Relaxed surfaces of Y3Si5Al (I41md)

Miller indices refer to the conventional cell with roughly a = 4.0 Å, c = 42.3 Å. A slab's termination, or an adsorbate's site, needn't be the most stable one. Unless it was free, the lattice is the bulk crystal's, which may come from another functional.

A (116) slab (8 Al, 40 Si and 24 Y atoms), relaxed in PBEsol with the first 36 atoms held:
72
Lattice="5.6634 0 0 0 23.0515 0 0 0 24.1006" pbc="T T F"
Si 4.248 0.674 10.303
Si 2.832 4.464 10.282
Si 4.248 8.4 10.32
Si 2.832 12.2 10.303
Si 4.248 15.99 10.282
Si 2.832 19.926 10.32
Y 1.416 1.747 10.728
Y 0 5.452 10.674
Y 0 13.273 10.728
Y 1.416 16.978 10.674
Y 1.416 9.527 10.766
Y 0 21.052 10.766
Si 4.248 2.828 11.157
Al 2.832 6.689 11.164
Si 4.248 10.585 11.186
Si 2.832 14.353 11.157
Al 4.248 18.215 11.164
Si 2.832 22.111 11.186
Si 0 3.421 12.915
Si 0 11.156 12.935
Si 1.416 14.947 12.915
Si 1.416 22.682 12.935
Si 1.416 7.357 12.952
Si 0 18.882 12.952
Y 2.832 4.408 13.306
Y 4.248 15.934 13.306
Y 4.248 0.704 13.361
Y 4.248 8.483 13.399
Y 2.832 12.229 13.361
Y 2.832 20.009 13.399
Si 1.416 1.784 13.789
Al 0 5.646 13.797
Si 1.416 9.542 13.818
Si 0 13.31 13.789
Al 1.416 17.172 13.797
Si 0 21.068 13.818
Si 1.501 1.736 7.572
Si 5.566 5.524 7.59
Si 1.607 9.49 7.627
Si 5.578 13.261 7.572
Si 1.514 17.05 7.59
Si 5.472 21.015 7.627
Y 4.287 2.843 8.242
Y 2.835 6.624 8.19
Y 2.793 14.369 8.242
Y 4.244 18.15 8.19
Si 1.48 3.948 8.347
Y 4.302 10.617 8.279
Si 5.6 15.473 8.347
Y 2.777 22.142 8.279
Si 5.597 0.158 8.393
Al 0.019 7.823 8.396
Si 1.482 11.683 8.393
Al 1.397 19.349 8.396
Si 2.736 2.329 15.71
Si 4.206 6.17 15.702
Si 2.79 10.015 15.733
Si 4.343 13.854 15.71
Si 2.873 17.695 15.702
Si 4.289 21.541 15.733
Y 5.552 3.328 15.821
Y 5.639 11.115 15.835
Y 1.527 14.854 15.821
Y 1.44 22.641 15.835
Y 1.424 7.405 15.864
Y 5.655 18.931 15.864
Si 4.296 0.7 16.5
Si 4.351 8.404 16.51
Si 2.784 12.226 16.5
Si 2.729 19.93 16.51
Al 2.523 4.622 16.623
Al 4.556 16.148 16.623

A (1 0 15) slab (10 Al, 50 Si and 30 Y atoms), relaxed in PBEsol with the first 26 atoms held:
90
Lattice="4.0046 0 0 -2.0023 36.8955 0 0 0 25.6622" pbc="T T F"
Y 2.002 27.171 10.858
Si 0 0.181 10.952
Si 2.002 12.512 10.997
Si 0 24.837 11.035
Al 2.002 20.834 12.319
Si 0 33.12 12.302
Si 0 8.569 12.366
Y 0 18.431 12.399
Y 2.002 30.815 12.519
Y 2.002 6.278 12.602
Si 2.002 16.184 12.697
Si 0 28.515 12.742
Si 0 3.944 12.779
Al 0 1.571 12.901
Si 2.002 13.858 12.883
Si 0 26.202 12.948
Y 0 36.064 12.98
Y 0 11.553 13.1
Y 2.002 23.911 13.184
Si 2.002 9.252 13.323
Si 2.002 33.817 13.278
Si 0 21.577 13.36
Al 2.002 17.574 14.645
Si 0 29.86 14.628
Si 0 5.31 14.692
Y 0 15.171 14.724
Si 2.002 2.747 7.63
Al 2.003 27.257 7.583
Si 0 15.081 7.67
Al -0.001 8.233 7.999
Si 0 10.711 8.04
Si 2.004 22.773 7.99
Si 0.002 35.181 7.976
Y 0 0.556 8.102
Si 2.003 20.394 8.124
Y 0.001 25.049 8.066
Y 2.002 12.924 8.167
Si 0 32.789 8.195
Si 0 3.623 8.549
Si 2.003 15.975 8.505
Y 2.002 5.889 8.57
Y 0 18.188 8.587
Si 0.001 28.263 8.57
Y 2.002 30.564 8.707
Si 0 36.359 9.991
Si 0 11.824 10.058
Y 0 21.729 10.125
Al 2.002 24.013 10.055
Y 2.003 34.117 10.191
Si -0.001 7.358 10.329
Y 2.002 9.604 10.27
Si 2.004 19.512 10.315
Si -0.001 31.873 10.355
Si 2.002 17.146 10.549
Al 0 4.925 10.605
Si 0.001 29.5 10.614
Y 2.002 2.546 10.752
Y 0 14.87 10.795
Y 2.003 27.488 14.807
Y 2.002 2.969 14.896
Si 0 25.18 15.041
Si -0.001 0.652 15.105
Si 2.002 12.914 15.052
Si 2.003 10.526 15.249
Si -0.001 22.816 15.321
Y -0.001 32.792 15.35
Al 2.002 35.129 15.276
Y 0 8.245 15.413
Y 2.002 20.604 15.486
Si 2.002 6.023 15.611
Si 0 18.353 15.638
Si 2.002 30.566 15.676
Y 0.001 11.778 16.928
Y 2.002 24.127 16.99
Si 0 26.339 17.087
Y 0 36.511 17.084
Si -0.001 1.811 17.222
Al 2.002 14.083 17.264
Si 2.003 9.588 17.408
Y 0 4.936 17.506
Si 0.001 21.924 17.487
Y 0 29.334 17.469
Si 2.003 34.219 17.467
Si 2.002 7.209 17.615
Y 2.002 17.28 17.588
Si -0.001 19.537 17.675
Si 0 15.204 17.865
Al 2 31.78 17.881
Si 2.002 2.803 17.977
Si 2.002 27.195 17.966

A (110) slab (8 Al, 40 Si and 24 Y atoms), relaxed in PBEsol:
72
Lattice="5.6634 0 0 -2.8317 21.4291 0 0 0 28.0426" pbc="T T F"
Si 2.957 1.16 7.834
Si -0.281 20.311 7.827
Y 5.624 0.078 8.033
Si 1.368 2.36 9.048
Al 1.37 19.048 8.998
Si 1.354 4.67 9.051
Si 1.528 16.659 9.108
Y 4.234 3.392 9.317
Y -1.448 17.92 9.302
Al 3.165 8.388 10.115
Si 2.947 5.922 10.29
Si -0.111 13.146 10.268
Si -0.088 15.483 10.309
Y 0.104 6.859 10.483
Y 2.786 14.431 10.562
Y 2.811 0.06 10.729
Si 0.064 1.177 10.711
Si 2.732 20.265 10.651
Si 1.441 9.531 11.45
Si 1.476 11.922 11.534
Y -1.398 10.833 11.762
Si 4.205 4.717 11.942
Si 4.233 2.376 12.05
Y 1.428 3.519 12.014
Si -1.363 16.671 11.993
Y 1.386 17.799 12.021
Al -1.451 19.072 12.098
Al 0.075 8.375 13.097
Y 2.858 7.041 13.182
Si 2.756 13.1 13.162
Y -0.02 14.265 13.236
Si 0.035 5.962 13.259
Si 2.802 15.443 13.303
Y -0.005 0.093 13.54
Si 2.835 1.213 13.525
Si -0.017 20.297 13.553
Si 4.23 9.583 14.489
Y 1.411 10.808 14.503
Si -1.412 11.927 14.518
Si 1.386 4.729 14.74
Y 4.228 3.551 14.806
Si 1.451 16.676 14.784
Si 1.34 2.386 14.881
Y -1.389 17.755 14.86
Al 1.491 19.09 14.945
Al 2.797 8.357 15.945
Si 2.885 5.957 16.049
Y -0.03 7.084 16.021
Si -0.014 13.091 15.993
Y 2.843 14.233 16.029
Si -0.043 15.432 16.1
Y 2.849 0.118 16.28
Si 0.06 1.208 16.509
Si 2.857 20.245 16.593
Y 4.226 10.775 17.314
Si 1.48 11.891 17.332
Si 1.316 9.55 17.392
Y 1.37 3.717 17.481
Y 1.52 17.574 17.559
Si 4.16 4.769 17.734
Si 4.136 2.432 17.775
Si -1.3 16.637 17.753
Al -1.083 19.103 17.928
Y 2.799 7.205 18.741
Y -0.013 14.107 18.725
Si 0.112 5.944 18.934
Al -0.046 8.334 19.045
Si 2.784 13.075 18.994
Si 2.77 15.385 18.992
Y 1.377 10.792 20.009
Si 3.967 9.597 20.216
Si -1.291 11.874 20.208

A (118) slab (10 Al, 50 Si and 30 Y atoms), relaxed in PBEsol with the first 33 atoms held:
90
Lattice="5.6634 0 0 2.8317 24.2384 0 0 0 28.0442" pbc="T T F"
Si 4.248 17.767 11.801
Y 5.663 15.059 11.971
Al 4.248 12.196 12.059
Si 2.832 21.537 12.192
Y 7.079 18.788 12.341
Si 2.832 16.066 12.504
Si 1.416 1.207 12.657
Y 5.663 22.476 12.689
Si 4.248 19.815 12.884
Si 5.663 4.986 13.053
Y 4.248 2.278 13.223
Al 2.832 23.653 13.311
Si 1.416 8.756 13.444
Y 2.832 6.007 13.592
Si 1.416 3.285 13.755
Y 4.248 9.695 13.941
Si 5.663 12.665 13.909
Si 5.663 7.034 14.135
Si 7.079 16.444 14.305
Y 2.832 13.736 14.475
Al 1.416 10.872 14.563
Si 5.663 20.214 14.696
Y 4.248 17.464 14.844
Si 5.663 14.743 15.007
Y 2.832 21.153 15.192
Si 7.079 24.122 15.16
Si 7.079 18.492 15.387
Si 2.832 3.663 15.556
Y 1.416 0.955 15.727
Al 5.663 22.33 15.814
Si 4.248 7.433 15.948
Y 5.663 4.684 16.096
Si 4.248 1.962 16.259
Si 1.568 4.04 7.646
Si 5.527 7.742 7.98
Y 4.303 5.03 8.348
Si 1.555 11.485 8.372
Al 0.569 1.957 8.453
Si 1.454 6.127 8.596
Y 2.785 8.772 8.742
Si 5.442 15.409 8.829
Si 5.606 9.877 8.899
Y 4.253 12.516 9.1
Si 7.162 19.137 9.173
Al 7.071 13.7 9.337
Y 2.774 16.455 9.609
Si 5.532 22.848 9.61
Si 5.597 17.489 9.847
Si 4.376 2.583 10.023
Y 4.265 20.145 9.988
Si 7.104 21.217 10.233
Y 8.421 23.902 10.288
Al 2.694 0.882 10.53
Si 2.801 6.362 10.541
Y 1.457 3.74 10.813
Si 4.326 10.098 10.916
Y 5.662 7.371 11.106
Si 4.261 4.622 11.235
Si 2.781 13.988 11.352
Y 1.415 11.117 11.465
Si 2.843 8.419 11.629
Si 2.848 11.282 16.411
Y 1.449 8.371 16.458
Si 2.788 5.713 16.668
Si 4.2 15.045 16.783
Y 5.641 12.392 16.935
Al 4.345 9.54 17.088
Si 2.817 18.935 17.22
Y 7.051 16.089 17.305
Si 2.713 13.37 17.486
Y 5.617 19.775 17.68
Si 4.257 17.131 17.822
Si 4.235 22.67 17.77
Y 7.101 23.867 18.064
Si 5.623 2.222 18.213
Y 2.802 3.302 18.441
Si 1.489 6.009 18.646
Al 2.682 20.967 18.676
Si 1.53 0.548 18.831
Y 4.347 6.999 18.836
Si 5.7 9.795 19.083
Si 5.588 4.316 19.24
Y 2.8 11 19.296
Si 7.088 13.56 19.501
Y 4.222 14.674 19.639
Al 1.714 8.16 19.818
Si 5.527 17.458 19.807
Si 5.478 11.946 20.046
Y 2.714 18.19 19.979
Si 7.067 15.706 20.382

A (114) slab (8 Al, 40 Si and 24 Y atoms), relaxed in PBEsol with the first 28 atoms held:
72
Lattice="5.6634 0 0 2.8317 22.1648 0 0 0 26.3747" pbc="T T F"
Y 7.079 16.029 11.09
Si 2.832 11.241 11.289
Al 4.248 17.316 11.43
Y 5.663 12.357 11.584
Si 4.248 7.47 11.757
Si 2.832 13.481 11.881
Y 1.416 8.642 12.066
Si 2.832 3.558 12.187
Si 4.248 9.743 12.357
Y 5.663 4.585 12.458
Si 7.079 21.961 12.657
Al 2.832 5.872 12.799
Y 1.416 0.913 12.952
Si 5.663 18.191 13.125
Si 4.248 2.036 13.249
Y 2.832 19.362 13.435
Si 7.079 14.278 13.556
Si 5.663 20.463 13.726
Y 4.248 15.305 13.827
Si 5.663 10.517 14.026
Al 7.079 16.592 14.167
Y 2.832 11.633 14.321
Si 1.416 6.747 14.494
Si 5.663 12.757 14.618
Y 4.248 7.918 14.804
Si 5.663 2.834 14.925
Si 1.416 9.019 15.095
Y 2.832 3.861 15.196
Si 5.398 19.633 7.693
Si 7.197 15.682 8.009
Y 2.79 20.735 8.177
Si 5.785 21.861 8.274
Si 5.577 11.947 8.448
Y 4.232 16.863 8.484
Al 7.047 18.058 8.478
Si 1.605 8.224 8.944
Si 5.601 14.233 8.926
Y 2.805 13.136 8.991
Si 5.543 4.29 9.379
Si 1.492 10.492 9.447
Y 4.302 9.423 9.466
Si 1.356 0.546 9.779
Y 2.836 5.467 9.849
Al 5.683 6.667 9.917
Y 4.248 1.612 10.277
Si 1.471 2.852 10.339
Si 2.747 18.853 10.368
Si 4.305 14.984 10.818
Y 5.655 20.057 10.761
Si 2.885 21.134 11.026
Si 4.163 21.21 15.352
Al 5.599 5.177 15.547
Y 4.22 0.167 15.619
Si 1.453 1.303 15.951
Si 2.849 17.303 16.024
Y 5.672 18.646 16.087
Si 4.344 13.526 16.461
Y 7.187 14.516 16.46
Si 2.87 19.621 16.613
Si 2.785 9.722 16.949
Y 5.639 10.825 16.91
Al 4.573 15.916 17.112
Si 4.198 5.914 17.401
Y 1.412 7.149 17.377
Si 2.784 12.005 17.444
Si 2.741 2.113 17.807
Y 5.564 3.106 17.812
Si 4.353 8.229 17.908
Si 6.908 20.486 18.103
Y 4.228 21.671 18.193
Al 2.517 4.484 18.483
Si 4.344 0.568 18.658

A (112) slab (8 Al, 40 Si and 24 Y atoms), relaxed in PBEsol with the first 32 atoms held:
72
Lattice="5.6634 0 0 0 21.6154 0 0 0 27.7652" pbc="T T F"
Y 2.832 6.185 11.519
Y 1.416 16.993 11.519
Al 0 7.505 11.693
Al 4.248 18.312 11.693
Si 1.416 1.461 12.323
Si 2.832 12.268 12.323
Y 4.248 2.605 12.474
Y 0 13.413 12.474
Si 1.416 3.757 12.626
Si 2.832 14.565 12.626
Si 4.248 8.587 13.265
Si 0 19.395 13.265
Y 1.416 9.789 13.423
Y 2.832 20.596 13.423
Si 0 0.11 13.572
Si 4.248 10.918 13.572
Si 2.832 4.761 14.187
Si 1.416 15.569 14.187
Y 0 5.814 14.326
Y 4.248 16.622 14.326
Al 2.832 7.134 14.501
Al 1.416 17.941 14.501
Si 4.248 1.09 15.13
Si 0 11.897 15.13
Y 1.416 2.234 15.281
Y 2.832 13.042 15.281
Si 4.248 3.386 15.434
Si 0 14.194 15.434
Si 1.416 8.216 16.072
Si 2.832 19.024 16.072
Y 4.248 9.418 16.231
Y 0 20.225 16.231
Si 5.384 20.108 7.699
Si 0.098 0.773 7.998
Y 2.781 21.285 8.042
Si 1.536 16.244 8.517
Al 1.378 18.66 8.674
Y 4.229 17.472 8.83
Si 4.177 1.839 9.372
Si 5.58 12.587 9.43
Si 5.601 14.922 9.615
Si 4.134 4.147 9.705
Y 1.375 2.824 9.785
Y 2.804 13.835 9.81
Si 1.544 8.926 10.395
Si 2.742 19.694 10.447
Si 1.486 11.25 10.602
Y 4.288 10.195 10.748
Y 5.644 20.926 10.694
Si 2.882 0.412 10.818
Si 0.059 5.105 11.19
Si 4.306 15.92 11.386
Si 1.489 10.554 16.358
Si 2.892 21.347 16.577
Si 0.031 4.412 16.952
Y 1.493 16.204 17.028
Y 2.784 5.494 17.078
Si 4.333 15.226 17.156
Al 5.563 6.81 17.269
Al 4.467 17.688 17.453
Y 5.647 12.582 17.942
Si 1.278 0.664 18.037
Y 4.185 1.98 17.979
Si 2.783 11.503 18.149
Si 2.779 13.833 18.319
Si 1.324 2.971 18.403
Y 1.402 9.001 18.871
Si 4.192 7.791 19.048
Si 4.373 10.15 19.258
Si 2.878 4.073 19.747
Y 5.535 5.148 19.734
Al 2.465 6.465 20.181
